Monoclinic IrRhPt4Al8 from first principles

IrRhPt4Al8 was modelled from RhPt2Al4 (R-3m; itself a constructed crystal) by replacing 50% of the Rh by Ir in an ordered pattern.

How was it computed?
Our DFT code relaxed the cell in r2SCAN, with our DFT code's soft PAW datasets, plane waves to 500 eV, Gaussian smearing of 0.1 eV. A copy was also relaxed with the hybrid HSE06 (our DFT code) and PBEsol (our DFT code).

Computing times, on virtual CPUs of a shared AMD EPYC server
Method | k-points | One run
r2SCAN (our DFT code) | 8×5×5 | 1.8 min on 1 CPU
r2SCAN (VASP) | 8×5×5 | not given
PBEsol (our DFT code) | 8×5×5 | 69 s on 1 CPU
r2SCAN+SOC (our DFT code) | 8×5×5 | 1.9 min on 2 CPUs
HSE06 (our DFT code) | 8×5×5 | 57 s on 8 CPUs
HSEsol (our DFT code) | 8×5×5 | 59 s on 8 CPUs
One run is the wall time to compute the 14-atom cell from scratch, at fixed geometry with those k-points, plus any analysis of its bands, orbitals and charges, which differs between methods.

HSE06 tends to make a metal's bands too wide and its moments too large, so a GGA is often nearer to measurement. The density of states is a broadened average over interpolated bands, and can be 20% or more from the value at the Fermi level itself.

What does the calculation predict?
Property | Method and value
Formation energy (eV/atom) | r2SCAN gives −1.096, HSE06 gives −1.197, PBEsol gives −1.004
Volume per atom (Å³) | r2SCAN gives 15.12, HSE06 gives 15.04, PBEsol gives 15.04
Bulk modulus (GPa) | PBEsol gives 178
Density of states within 0.4 eV of E_F (states/eV per atom) | r2SCAN gives 0.14, HSE06 gives 0.12, PBEsol gives 0.16
Shear modulus (GPa) | PBEsol gives 93
Debye temperature from elasticity (K) | PBEsol gives 405

It has no band gap in r2SCAN. It has none in HSE06 or HSEsol either.

What is known of its stability?
At 0 K, PBEsol finds no imaginary vibration at the zone centre.

Where are the atoms?
The crystal is monoclinic (P2/m). Its primitive cell in POSCAR format:
IrRhPt4Al8
1.0
2.111 3.6564 0
-2.1094 1.2178 6.8568
6.3301 -3.6547 0.0008
Al Ir Rh Pt
8 1 1 4
Direct
0 0.3863 0.1296
0.5 0.3859 0.6281
0 0.6137 0.8704
0.5 0.6141 0.3719
0.5 0.1362 0.8783
0 0.1375 0.3795
0.5 0.8638 0.1217
0 0.8625 0.6205
0 0 0
0.5 0 0.5
0 0.7522 0.2507
0.5 0.7518 0.7504
0 0.2478 0.7493
0.5 0.2482 0.2496